Relaxed structures from a DFT study of interstitial H at the Si core of the basal 90° Shockley partial in SiC (P63mc)

They can include metastable forms and reference structures, such as a clean host or a free molecule. Learned potentials proposed many of the starting structures, and made any amorphous part.

The defect in the dipole's cell (C448HSi448, charge +1), relaxed in r2SCAN:
897
Lattice="19.5304 -20.1947 -1.4829 17.7455 20.1947 1.5496 0 0 12.3107" pbc="T T T"
C 7.009 -2.983 -0.084
Si 5.333 -2.256 -0.094
C 19.113 -17.966 0.02
Si 20.914 -17.343 -0.001
C 20.991 -15.45 0.012
C 15.694 -15.42 0.039
Si 17.471 -14.795 0.029
Si 22.784 -14.827 0.008
C 17.501 -12.904 0.032
C 22.817 -12.923 0.024
Si 15.738 -12.272 0.04
Si 21.045 -12.286 0.027
Si 26.39 -12.317 0.04
C 10.426 -10.423 0.035
C 15.734 -10.395 0.043
C 21.05 -10.392 0.035
C 26.395 -10.399 0.041
Si 13.96 -9.778 0.044
Si 19.27 -9.758 0.04
Si 24.613 -9.755 0.036
C 8.644 -7.958 0.005
C 19.243 -7.863 0.046
C 24.602 -7.84 0.036
Si 10.416 -7.36 0.039
Si 21.014 -7.233 0.041
Si 26.383 -7.193 0.039
C 20.957 -5.341 0.04
C 26.354 -5.278 0.036
C 31.785 -5.28 0.04
Si 6.932 -4.856 -0.031
Si 22.724 -4.699 0.03
C 22.607 -2.804 0.013
C 33.694 -2.784 0.036
Si 20.779 -2.189 0.031
Si 26.154 -2.111 0.033
Si 31.91 -2.117 0.048
C 20.567 -0.305 0.017
C 13.936 -7.901 0.051
C 29.964 -7.821 0.053
Si 15.69 -7.257 0.053
C 10.408 -5.511 0.058
C 15.637 -5.375 0.065
Si 12.133 -4.82 0.074
Si 17.384 -4.727 0.056
Si 28.141 -4.612 0.078
C 12.079 -2.935 0.114
C 17.27 -2.835 0.062
C 28.081 -2.674 0.129
Si 10.316 -2.41 0.148
Si 15.475 -2.218 0.088
C 15.251 -0.333 0.111
C 32.196 -0.224 0.08
Si 13.425 0.279 0.172
C 9.895 -0.576 0.445
Si 28.643 0.55 0.378
C 8.309 -0.562 1.101
Si 7.888 -2.394 1.441
C 2.935 -0.319 1.444
Si 4.764 0.291 1.383
Si 26.531 0.548 1.399
C 4.944 2.182 1.444
Si 6.784 2.766 1.442
C 23.663 -15.472 1.541
Si 7.763 -7.355 1.538
C 7.776 -5.499 1.521
C 4.435 -2.878 1.457
Si 2.713 -2.214 1.471
C 23.164 -0.288 1.527
C 6.824 4.675 1.494
C 8.637 7.22 1.549
C 12.203 9.784 1.548
Si 10.426 10.439 1.541
Si 15.773 10.412 1.549
Si 21.087 10.394 1.549
C 15.794 12.317 1.54
C 21.097 12.281 1.536
Si 17.58 12.934 1.536
Si 22.869 12.883 1.536
Si 12.227 12.992 1.532
C 17.638 14.829 1.524
C 22.905 14.76 1.516
Si 14.079 15.504 1.528
Si 19.432 15.452 1.514
C 19.55 17.35 1.491
Si 17.808 17.998 1.507
Si 18.255 -17.328 1.562
C 18.333 -15.439 1.564
Si 14.837 -14.773 1.581
Si 20.118 -14.81 1.555
C 14.858 -12.893 1.578
C 20.153 -12.912 1.564
C 25.49 -12.947 1.573
Si 13.092 -12.271 1.581
Si 18.386 -12.28 1.571
Si 23.714 -12.297 1.566
C 13.086 -10.407 1.582
C 18.386 -10.393 1.578
C 23.722 -10.393 1.574
Si 11.31 -9.81 1.576
Si 16.611 -9.762 1.582
Si 21.938 -9.758 1.574
Si 27.287 -9.752 1.583
C 11.297 -7.949 1.579
C 16.582 -7.874 1.59
C 21.918 -7.855 1.579
C 27.288 -7.824 1.579
Si 13.048 -7.298 1.591
Si 18.345 -7.242 1.587
Si 23.694 -7.219 1.575
Si 29.072 -7.178 1.595
C 13.013 -5.425 1.609
C 18.286 -5.355 1.592
C 23.645 -5.322 1.572
C 29.08 -5.247 1.602
Si 9.538 -4.921 1.598
Si 14.745 -4.751 1.608
Si 20.043 -4.715 1.581
Si 25.419 -4.667 1.572
Si 30.909 -4.655 1.593
C 14.646 -2.859 1.629
C 19.924 -2.821 1.576
C 25.304 -2.773 1.562
C 30.977 -2.75 1.599
Si 18.116 -2.201 1.597
Si 23.45 -2.165 1.558
Si 34.65 -2.181 1.579
Si 29.177 -2.079 1.644
C 17.914 -0.315 1.6
C 34.868 -0.284 1.595
Si 16.101 0.31 1.637
Si 21.385 0.335 1.561
Si 36.689 0.339 1.565
C 10.511 2.085 1.639
C 15.936 2.203 1.614
C 21.241 2.227 1.568
C 31.592 2.279 1.619
C 26.412 2.402 1.565
Si 12.304 2.77 1.629
Si 17.698 2.838 1.591
Si 22.978 2.875 1.556
Si 33.371 2.892 1.598
Si 28.162 3.01 1.63
C 12.238 4.674 1.588
C 17.614 4.727 1.575
C 22.921 4.756 1.562
C 28.183 4.856 1.606
Si 8.63 5.287 1.555
Si 14.021 5.334 1.581
Si 19.378 5.365 1.567
Si 24.664 5.421 1.566
Si 29.95 5.45 1.602
C 13.991 7.243 1.565
C 19.339 7.257 1.56
C 24.644 7.29 1.569
C 29.955 7.316 1.593
Si 12.204 7.867 1.561
Si 17.557 7.881 1.56
Si 22.869 7.889 1.561
Si 28.179 7.916 1.59
C 17.547 9.774 1.551
C 22.855 9.761 1.554
Si 26.394 10.374 1.566
C 9.555 -3.091 1.659
Si 12.863 -2.26 1.661
C 12.575 -0.377 1.74
Si 31.381 0.401 1.657
C 29.595 -0.218 1.768
Si 10.704 0.185 1.881
Si 7.494 0.205 2.75
C 5.622 -0.362 2.89
C 25.79 -0.235 2.949
Si 6.932 -4.856 3.046
C 7.009 -2.983 2.994
Si 5.332 -2.256 2.983
Si 2.079 0.321 2.993
Si 24.006 0.364 3.04
C 7.689 2.104 2.969
C 2.249 2.213 3.012
Si 4.064 2.825 2.993
Si 5.935 5.331 3.036
Si 22.068 15.419 3.048
C 16.879 17.371 3.046
C 19.113 -17.967 3.093
Si 20.913 -17.344 3.074
C 20.99 -15.451 3.088
C 15.695 -15.421 3.117
Si 17.471 -14.796 3.106
Si 22.783 -14.827 3.084
C 17.501 -12.905 3.11
C 22.816 -12.923 3.101
Si 15.739 -12.272 3.116
Si 21.044 -12.286 3.104
Si 26.39 -12.317 3.118
C 10.426 -10.421 3.114
C 15.734 -10.395 3.12
C 21.049 -10.392 3.112
C 26.396 -10.399 3.119
Si 13.961 -9.777 3.121
Si 19.27 -9.759 3.117
Si 24.616 -9.752 3.113
C 8.644 -7.958 3.083
C 13.936 -7.901 3.129
C 19.243 -7.864 3.123
C 24.608 -7.835 3.114
C 29.968 -7.827 3.133
Si 10.415 -7.36 3.116
Si 15.69 -7.257 3.131
Si 21.013 -7.233 3.118
Si 26.391 -7.186 3.116
C 10.408 -5.511 3.136
C 15.637 -5.375 3.143
C 20.955 -5.342 3.119
C 26.371 -5.265 3.112
C 31.802 -5.311 3.13
Si 17.384 -4.727 3.134
Si 22.721 -4.7 3.11
Si 28.165 -4.585 3.14
C 17.27 -2.834 3.14
C 22.598 -2.807 3.1
C 33.723 -2.803 3.124
Si 20.774 -2.189 3.115
Si 26.197 -2.089 3.075
Si 31.953 -2.148 3.142
C 20.555 -0.306 3.109
Si 18.756 0.323 3.136
Si 34.028 0.357 3.143
C 18.601 2.215 3.129
C 34.211 2.244 3.131
C 23.858 2.256 3.092
Si 9.547 2.692 3.132
Si 20.351 2.851 3.111
Si 25.557 2.976 3.098
C 9.53 4.627 3.111
C 14.935 4.712 3.123
C 20.275 4.737 3.106
C 25.544 4.831 3.113
C 30.816 4.814 3.14
Si 11.322 5.298 3.12
Si 16.709 5.355 3.113
Si 22.03 5.379 3.103
Si 27.301 5.459 3.14
C 11.311 7.223 3.101
C 16.67 7.255 3.101
C 21.996 7.264 3.101
C 27.297 7.318 3.13
Si 9.531 7.865 3.088
Si 14.883 7.877 3.101
Si 20.218 7.882 3.098
Si 25.519 7.905 3.112
C 9.535 9.789 3.079
C 14.878 9.779 3.089
C 20.205 9.766 3.089
C 25.509 9.765 3.104
Si 13.1 10.424 3.084
Si 18.435 10.405 3.087
Si 23.735 10.381 3.093
C 13.116 12.344 3.073
C 18.453 12.301 3.076
C 23.736 12.254 3.079
Si 20.231 12.917 3.072
Si 14.912 12.953 3.074
C 20.285 14.807 3.056
C 14.961 14.854 3.065
Si 16.769 15.47 3.06
Si 12.133 -4.82 3.152
C 12.079 -2.935 3.192
C 28.153 -2.605 3.166
Si 10.316 -2.41 3.225
Si 15.475 -2.218 3.166
C 15.252 -0.333 3.19
C 32.218 -0.257 3.177
Si 13.425 0.279 3.25
C 13.245 2.172 3.178
C 29.012 2.379 3.177
Si 15.018 2.819 3.152
Si 30.77 2.944 3.158
Si 28.815 0.533 3.39
C 9.895 -0.577 3.523
C 8.308 -0.562 4.179
Si 26.613 0.535 4.406
C 4.434 -2.878 4.534
Si 7.888 -2.394 4.518
Si 2.712 -2.215 4.548
C 2.936 -0.32 4.517
Si 4.764 0.291 4.458
C 4.945 2.182 4.521
Si 6.784 2.766 4.519
Si 18.264 -17.326 4.636
C 23.663 -15.472 4.618
C 18.337 -15.437 4.641
Si 20.12 -14.809 4.631
C 20.154 -12.911 4.642
Si 18.387 -12.278 4.648
Si 23.715 -12.296 4.643
Si 7.763 -7.354 4.616
C 7.776 -5.499 4.599
C 23.654 -5.315 4.649
Si 25.432 -4.654 4.642
C 25.338 -2.755 4.619
Si 23.469 -2.164 4.628
C 23.203 -0.285 4.596
Si 21.405 0.336 4.636
Si 36.693 0.336 4.638
C 21.246 2.227 4.648
C 26.435 2.38 4.625
Si 22.982 2.874 4.635
C 6.825 4.675 4.572
C 22.922 4.757 4.642
Si 8.63 5.287 4.633
Si 19.379 5.365 4.646
C 8.637 7.219 4.626
C 13.992 7.243 4.642
C 19.339 7.258 4.638
Si 12.204 7.867 4.638
Si 17.557 7.881 4.638
Si 22.868 7.891 4.641
C 12.205 9.783 4.625
C 17.547 9.774 4.628
C 22.854 9.762 4.633
Si 10.427 10.437 4.619
Si 15.773 10.412 4.626
Si 21.086 10.395 4.627
Si 26.394 10.375 4.645
C 15.793 12.317 4.615
C 21.096 12.282 4.614
Si 17.579 12.934 4.612
Si 22.868 12.883 4.614
Si 12.234 12.978 4.616
C 17.636 14.829 4.6
C 22.905 14.76 4.594
Si 14.09 15.49 4.609
Si 19.431 15.452 4.591
C 19.548 17.35 4.566
Si 17.805 17.997 4.582
C 18.007 19.893 4.576
Si 14.842 -14.768 4.656
C 14.86 -12.89 4.656
C 25.49 -12.947 4.65
Si 13.093 -12.268 4.658
C 13.086 -10.405 4.659
C 18.387 -10.392 4.655
C 23.723 -10.391 4.65
Si 11.31 -9.809 4.654
Si 16.612 -9.761 4.659
Si 21.94 -9.756 4.651
Si 27.289 -9.751 4.66
C 11.297 -7.948 4.657
C 16.582 -7.874 4.667
C 21.921 -7.853 4.655
C 27.291 -7.822 4.657
Si 13.048 -7.298 4.669
Si 18.345 -7.242 4.664
Si 23.699 -7.215 4.652
Si 29.074 -7.176 4.669
C 13.013 -5.425 4.687
C 18.285 -5.355 4.67
C 29.085 -5.237 4.674
Si 9.538 -4.921 4.676
Si 14.745 -4.752 4.686
Si 20.042 -4.716 4.659
Si 30.917 -4.661 4.671
C 9.554 -3.091 4.737
C 14.646 -2.859 4.706
C 19.921 -2.823 4.657
C 30.993 -2.757 4.681
Si 12.862 -2.26 4.738
Si 18.115 -2.201 4.677
Si 34.668 -2.183 4.659
Si 29.202 -2.058 4.726
C 17.914 -0.316 4.684
C 34.885 -0.288 4.663
Si 16.101 0.31 4.718
Si 31.415 0.39 4.746
C 10.511 2.085 4.716
C 15.936 2.203 4.693
C 31.596 2.277 4.695
Si 12.304 2.77 4.706
Si 17.698 2.838 4.67
Si 33.372 2.889 4.672
Si 28.172 3.011 4.701
C 12.238 4.674 4.666
C 17.614 4.727 4.654
C 28.185 4.858 4.687
Si 14.021 5.334 4.659
Si 24.663 5.429 4.651
Si 29.952 5.452 4.677
C 24.643 7.296 4.651
C 29.956 7.318 4.67
Si 28.18 7.918 4.668
C 12.575 -0.377 4.818
C 29.627 -0.199 4.898
Si 10.704 0.185 4.958
Si 7.493 0.205 5.828
C 5.62 -0.362 5.968
C 25.852 -0.226 6.006
C 7.689 2.104 6.047
Si 6.931 -4.856 6.124
C 7.009 -2.983 6.071
Si 5.332 -2.256 6.061
Si 26.215 -2.085 6.145
Si 2.086 0.321 6.067
Si 24.052 0.364 6.107
C 2.252 2.213 6.087
Si 4.066 2.826 6.069
Si 5.936 5.331 6.113
Si 20.23 12.917 6.15
C 14.969 14.847 6.148
C 20.284 14.807 6.133
Si 22.067 15.419 6.125
Si 16.774 15.467 6.14
C 16.891 17.366 6.128
C 19.124 -17.964 6.168
Si 20.92 -17.341 6.15
C 15.702 -15.413 6.194
C 20.994 -15.448 6.165
Si 17.478 -14.79 6.183
Si 22.786 -14.826 6.161
C 17.504 -12.901 6.188
C 22.818 -12.921 6.178
Si 15.741 -12.267 6.192
Si 21.046 -12.284 6.181
Si 26.39 -12.317 6.195
C 10.426 -10.42 6.192
C 15.735 -10.392 6.198
C 21.05 -10.39 6.189
C 26.397 -10.399 6.196
Si 13.96 -9.777 6.2
Si 19.271 -9.757 6.193
Si 24.616 -9.751 6.19
C 8.644 -7.957 6.161
C 13.936 -7.901 6.207
C 19.244 -7.863 6.2
C 24.609 -7.834 6.191
C 29.969 -7.828 6.207
Si 10.416 -7.359 6.194
Si 15.69 -7.257 6.208
Si 21.015 -7.233 6.195
Si 26.392 -7.184 6.193
C 10.408 -5.511 6.213
C 15.637 -5.375 6.221
C 20.958 -5.341 6.195
C 26.375 -5.26 6.186
C 31.807 -5.313 6.21
Si 12.133 -4.819 6.229
Si 17.383 -4.728 6.212
Si 22.725 -4.698 6.185
Si 28.172 -4.586 6.214
C 17.268 -2.836 6.218
C 22.608 -2.804 6.171
C 33.735 -2.807 6.204
C 28.169 -2.6 6.239
Si 15.473 -2.218 6.244
Si 20.781 -2.191 6.189
Si 31.971 -2.152 6.218
C 20.578 -0.306 6.187
Si 18.766 0.323 6.214
Si 34.067 0.356 6.21
C 18.605 2.215 6.208
C 34.223 2.245 6.205
C 23.874 2.254 6.167
Si 9.547 2.692 6.21
Si 15.017 2.82 6.23
Si 20.357 2.849 6.19
Si 25.577 2.961 6.168
Si 30.784 2.953 6.227
C 9.53 4.627 6.188
C 14.935 4.712 6.201
C 20.277 4.735 6.185
C 25.552 4.821 6.188
C 30.821 4.821 6.217
Si 11.322 5.298 6.197
Si 16.708 5.355 6.191
Si 22.032 5.378 6.182
Si 27.304 5.459 6.217
C 11.312 7.223 6.179
C 16.67 7.254 6.179
C 21.996 7.263 6.18
C 27.297 7.317 6.208
Si 9.531 7.864 6.166
Si 14.884 7.876 6.179
Si 20.219 7.882 6.176
Si 25.52 7.905 6.193
C 9.535 9.787 6.156
C 14.88 9.777 6.167
C 20.205 9.766 6.167
C 25.509 9.765 6.184
Si 13.102 10.42 6.164
Si 18.435 10.405 6.165
Si 23.735 10.381 6.171
C 13.121 12.334 6.156
C 18.452 12.301 6.154
C 23.736 12.254 6.157
Si 14.915 12.948 6.155
C 12.079 -2.935 6.269
Si 10.316 -2.41 6.303
C 15.25 -0.333 6.268
C 32.269 -0.262 6.251
Si 13.424 0.279 6.328
C 13.244 2.172 6.255
C 29.03 2.387 6.26
Si 28.857 0.543 6.488
C 9.894 -0.576 6.601
C 8.307 -0.561 7.256
Si 4.763 0.292 7.537
Si 26.666 0.534 7.484
C 4.435 -2.878 7.613
Si 7.888 -2.394 7.596
Si 2.713 -2.215 7.627
C 2.934 -0.318 7.598
C 4.944 2.183 7.599
Si 6.784 2.767 7.597
C 6.824 4.676 7.649
C 19.552 17.348 7.646
C 18.022 19.892 7.648
Si 18.281 -17.317 7.712
C 23.664 -15.471 7.696
C 18.345 -15.429 7.719
Si 14.851 -14.755 7.732
Si 20.126 -14.804 7.708
C 14.861 -12.882 7.732
C 20.157 -12.908 7.719
C 25.49 -12.946 7.728
Si 13.092 -12.268 7.737
Si 18.391 -12.273 7.725
Si 23.715 -12.296 7.72
C 13.086 -10.406 7.738
C 18.388 -10.388 7.732
C 23.722 -10.392 7.727
Si 11.31 -9.808 7.732
Si 16.612 -9.761 7.738
Si 21.939 -9.756 7.729
Si 27.288 -9.752 7.737
C 11.297 -7.948 7.734
C 16.582 -7.874 7.745
C 21.92 -7.853 7.732
C 27.29 -7.823 7.733
Si 7.763 -7.354 7.693
Si 13.048 -7.298 7.747
Si 18.345 -7.242 7.741
Si 23.697 -7.216 7.729
Si 29.075 -7.18 7.743
C 7.776 -5.499 7.677
C 18.286 -5.356 7.747
C 23.653 -5.317 7.724
C 29.088 -5.249 7.745
Si 20.043 -4.716 7.736
Si 25.429 -4.658 7.715
Si 30.92 -4.66 7.749
C 19.924 -2.824 7.731
C 25.333 -2.754 7.684
Si 23.477 -2.167 7.701
Si 34.672 -2.182 7.74
C 23.252 -0.285 7.676
C 34.927 -0.288 7.728
Si 21.429 0.336 7.715
Si 36.718 0.338 7.71
C 21.257 2.225 7.725
C 26.455 2.375 7.703
Si 17.698 2.838 7.747
Si 22.995 2.87 7.712
Si 33.394 2.9 7.745
C 12.238 4.674 7.744
C 17.614 4.727 7.731
C 22.927 4.752 7.721
Si 8.63 5.287 7.71
Si 14.02 5.334 7.737
Si 19.378 5.365 7.723
Si 24.671 5.413 7.732
Si 29.954 5.462 7.75
C 8.637 7.219 7.704
C 13.992 7.243 7.72
C 19.338 7.257 7.716
C 24.647 7.285 7.731
C 29.956 7.323 7.747
Si 12.204 7.867 7.716
Si 17.557 7.881 7.716
Si 22.87 7.887 7.719
Si 28.179 7.919 7.746
C 12.205 9.783 7.705
C 17.547 9.774 7.706
C 22.856 9.759 7.71
Si 10.428 10.436 7.695
Si 15.773 10.411 7.705
Si 21.087 10.394 7.705
Si 26.394 10.376 7.722
C 15.793 12.316 7.697
C 21.096 12.281 7.691
Si 17.58 12.933 7.692
Si 22.868 12.883 7.691
Si 12.236 12.976 7.695
C 17.638 14.827 7.68
C 22.905 14.76 7.671
Si 14.096 15.487 7.689
Si 19.432 15.451 7.67
Si 17.812 17.996 7.661
C 13.013 -5.425 7.764
Si 9.538 -4.92 7.754
Si 14.745 -4.752 7.764
C 9.554 -3.09 7.814
C 14.645 -2.86 7.784
C 31.001 -2.755 7.757
Si 12.862 -2.26 7.816
Si 18.116 -2.203 7.753
Si 29.209 -2.088 7.805
C 17.914 -0.317 7.757
Si 16.101 0.31 7.793
Si 31.499 0.404 7.793
C 10.51 2.085 7.794
C 15.936 2.203 7.769
C 31.615 2.29 7.767
Si 12.303 2.77 7.784
Si 28.183 3.016 7.769
C 28.191 4.858 7.767
C 12.574 -0.377 7.896
C 29.714 -0.221 7.973
Si 10.704 0.185 8.036
Si 7.493 0.205 8.906
C 5.62 -0.362 9.046
C 7.009 -2.983 9.149
Si 5.332 -2.255 9.139
C 25.966 -0.223 9.119
C 7.688 2.104 9.125
Si 4.066 2.827 9.148
Si 20.919 -17.34 9.231
C 20.993 -15.447 9.245
Si 22.786 -14.826 9.24
C 8.644 -7.957 9.238
Si 6.932 -4.856 9.202
C 22.609 -2.805 9.244
Si 26.216 -2.111 9.208
Si 2.084 0.323 9.15
Si 24.088 0.37 9.197
C 2.252 2.215 9.167
C 23.885 2.251 9.249
Si 5.936 5.332 9.191
Si 9.531 7.865 9.244
C 9.535 9.79 9.234
C 14.878 9.779 9.246
C 20.205 9.766 9.245
Si 13.1 10.424 9.245
Si 18.436 10.404 9.243
Si 23.736 10.38 9.248
C 13.117 12.343 9.241
C 18.453 12.301 9.232
C 23.736 12.254 9.234
Si 20.231 12.917 9.228
Si 14.914 12.951 9.236
C 14.966 14.85 9.232
C 20.285 14.806 9.212
Si 22.068 15.419 9.203
Si 16.775 15.466 9.22
C 16.893 17.365 9.209
C 19.12 -17.962 9.252
C 15.719 -15.383 9.27
Si 17.49 -14.775 9.261
C 17.509 -12.892 9.265
C 22.818 -12.921 9.256
Si 15.742 -12.268 9.273
Si 21.046 -12.284 9.26
Si 26.39 -12.317 9.273
C 10.426 -10.422 9.269
C 15.735 -10.393 9.277
C 21.05 -10.39 9.267
C 26.396 -10.399 9.274
Si 13.961 -9.777 9.278
Si 19.271 -9.757 9.272
Si 24.614 -9.754 9.268
C 13.936 -7.901 9.285
C 19.244 -7.863 9.278
C 24.604 -7.839 9.268
C 29.965 -7.821 9.288
Si 10.416 -7.359 9.272
Si 15.69 -7.257 9.286
Si 21.014 -7.233 9.273
Si 26.385 -7.193 9.269
C 10.407 -5.511 9.291
C 15.637 -5.375 9.298
C 20.958 -5.342 9.273
C 26.36 -5.277 9.26
C 31.791 -5.283 9.303
Si 12.133 -4.819 9.307
Si 17.384 -4.728 9.289
Si 22.725 -4.7 9.261
Si 28.151 -4.617 9.273
C 12.079 -2.935 9.347
C 17.269 -2.836 9.295
C 33.718 -2.798 9.29
C 28.107 -2.683 9.262
Si 15.474 -2.218 9.321
Si 20.782 -2.192 9.263
Si 31.952 -2.117 9.302
C 15.25 -0.333 9.344
C 20.572 -0.308 9.251
C 32.363 -0.236 9.29
Si 18.764 0.322 9.285
Si 34.133 0.366 9.267
C 13.244 2.172 9.333
C 18.605 2.215 9.282
C 34.245 2.26 9.28
C 29.047 2.385 9.341
Si 9.547 2.692 9.287
Si 15.017 2.819 9.307
Si 20.356 2.849 9.264
Si 25.6 2.927 9.261
Si 30.815 2.991 9.293
C 9.53 4.627 9.266
C 14.935 4.712 9.279
C 20.276 4.735 9.26
C 25.561 4.797 9.273
C 30.824 4.838 9.29
Si 11.322 5.298 9.275
Si 16.708 5.355 9.268
Si 22.031 5.377 9.257
Si 27.305 5.453 9.297
C 11.311 7.223 9.257
C 16.67 7.255 9.256
C 21.996 7.262 9.256
C 27.298 7.314 9.286
Si 14.883 7.877 9.257
Si 20.218 7.882 9.253
Si 25.521 7.905 9.269
C 25.51 9.765 9.26
Si 10.316 -2.41 9.381
Si 13.424 0.279 9.405
Si 29.156 0.583 9.509
C 9.894 -0.576 9.678
C 8.308 -0.561 10.334
H 30.299 0.277 10.548
Si 4.764 0.292 10.616
C 4.435 -2.878 10.691
Si 7.888 -2.394 10.674
Si 2.713 -2.214 10.705
C 2.935 -0.318 10.678
C 23.218 -0.285 10.732
C 4.944 2.183 10.677
Si 6.784 2.767 10.675
C 6.824 4.676 10.727
C 22.905 14.76 10.749
Si 19.432 15.451 10.748
C 19.552 17.349 10.725
Si 17.812 17.998 10.742
C 18.016 19.895 10.736
Si 18.27 -17.32 10.797
C 23.663 -15.472 10.775
C 18.34 -15.432 10.798
Si 14.841 -14.767 10.814
Si 20.123 -14.806 10.789
C 14.858 -12.89 10.811
C 20.156 -12.91 10.798
C 25.49 -12.947 10.806
Si 13.091 -12.27 10.815
Si 18.39 -12.274 10.806
Si 23.714 -12.298 10.799
C 13.086 -10.407 10.815
C 18.388 -10.389 10.812
C 23.721 -10.394 10.806
Si 11.31 -9.809 10.809
Si 16.612 -9.761 10.816
Si 21.939 -9.757 10.807
Si 27.287 -9.752 10.815
C 11.297 -7.949 10.812
C 16.582 -7.874 10.823
C 21.919 -7.854 10.811
C 27.286 -7.823 10.812
Si 7.763 -7.355 10.771
Si 13.048 -7.298 10.824
Si 18.345 -7.242 10.82
Si 23.696 -7.218 10.807
Si 29.068 -7.174 10.825
C 7.776 -5.499 10.754
C 13.013 -5.425 10.842
C 18.286 -5.355 10.825
C 23.651 -5.317 10.802
C 29.06 -5.234 10.83
Si 9.538 -4.921 10.831
Si 14.745 -4.752 10.841
Si 20.044 -4.716 10.813
Si 25.428 -4.662 10.795
Si 30.865 -4.603 10.825
C 19.925 -2.823 10.807
C 25.336 -2.755 10.767
C 30.865 -2.614 10.827
Si 18.116 -2.202 10.829
Si 23.47 -2.165 10.777
Si 34.664 -2.176 10.819
C 17.914 -0.317 10.831
C 34.899 -0.277 10.833
Si 21.411 0.335 10.777
Si 36.707 0.342 10.803
Si 26.59 0.394 10.758
Si 31.734 0.559 10.802
C 15.936 2.203 10.846
C 21.249 2.226 10.798
C 26.473 2.29 10.803
C 31.669 2.381 10.838
Si 17.698 2.838 10.823
Si 22.986 2.871 10.787
Si 33.435 2.951 10.823
C 12.238 4.674 10.821
C 17.614 4.727 10.808
C 22.923 4.753 10.794
C 28.185 4.839 10.839
Si 8.63 5.287 10.788
Si 14.02 5.334 10.814
Si 19.378 5.364 10.799
Si 24.667 5.418 10.8
Si 29.95 5.45 10.836
C 8.637 7.22 10.782
C 13.991 7.243 10.798
C 19.338 7.257 10.793
C 24.645 7.288 10.803
C 29.954 7.315 10.826
Si 12.204 7.867 10.794
Si 17.557 7.881 10.793
Si 22.869 7.888 10.794
Si 28.179 7.917 10.824
C 12.204 9.784 10.783
C 17.547 9.774 10.784
C 22.855 9.76 10.788
Si 10.427 10.439 10.775
Si 15.773 10.412 10.783
Si 21.087 10.394 10.782
Si 26.395 10.375 10.8
C 15.794 12.317 10.775
C 21.097 12.281 10.769
Si 17.581 12.933 10.77
Si 22.869 12.883 10.769
Si 12.229 12.991 10.781
C 17.639 14.827 10.76
Si 14.088 15.497 10.771
C 9.554 -3.09 10.892
C 14.646 -2.859 10.862
Si 12.862 -2.26 10.894
Si 28.895 -2.068 10.865
Si 16.101 0.31 10.869
C 10.51 2.085 10.872
Si 12.304 2.77 10.862
Si 28.176 2.989 10.873
C 12.575 -0.377 10.973
C 28.358 -0.23 10.961
Si 10.704 0.185 11.114
Si 7.494 0.205 11.984
C 5.621 -0.362 12.124
Si 2.082 0.323 12.23
C 7.689 2.104 12.203
C 2.25 2.214 12.247
Si 4.065 2.826 12.227
C 25.718 -0.259 12.251
Si 23.978 0.358 12.294
C 23.859 2.252 12.324
Si 20.353 2.849 12.341
Si 25.571 2.947 12.324
C 9.53 4.627 12.344
C 20.275 4.735 12.337
C 25.55 4.811 12.334
Si 5.936 5.331 12.269
Si 16.708 5.355 12.346
Si 22.03 5.378 12.334
C 11.311 7.223 12.334
C 16.67 7.255 12.334
C 21.996 7.263 12.333
Si 9.531 7.865 12.321
Si 14.883 7.877 12.334
Si 20.218 7.882 12.33
Si 25.52 7.904 12.343
C 9.534 9.79 12.312
C 14.878 9.779 12.323
C 20.205 9.766 12.322
C 25.51 9.764 12.337
Si 13.101 10.424 12.32
Si 18.436 10.404 12.321
Si 23.736 10.38 12.326
C 13.119 12.341 12.313
C 18.454 12.301 12.31
C 23.736 12.254 12.312
Si 20.232 12.917 12.306
Si 14.914 12.953 12.312
C 20.285 14.807 12.289
C 14.965 14.853 12.307
Si 22.068 15.42 12.281
Si 16.772 15.469 12.297
C 16.887 17.37 12.285
Si 18.761 0.323 12.361
Si 34.061 0.374 12.376
C 13.244 2.172 12.41
C 18.602 2.215 12.359
C 34.225 2.259 12.365
C 29.022 2.358 12.412
Si 9.547 2.692 12.365
Si 15.018 2.819 12.384
Si 30.781 2.945 12.397
C 14.935 4.712 12.356
C 30.816 4.813 12.372
Si 11.322 5.298 12.353
Si 27.302 5.452 12.369
C 27.297 7.312 12.361
C 18.013 19.895 13.817
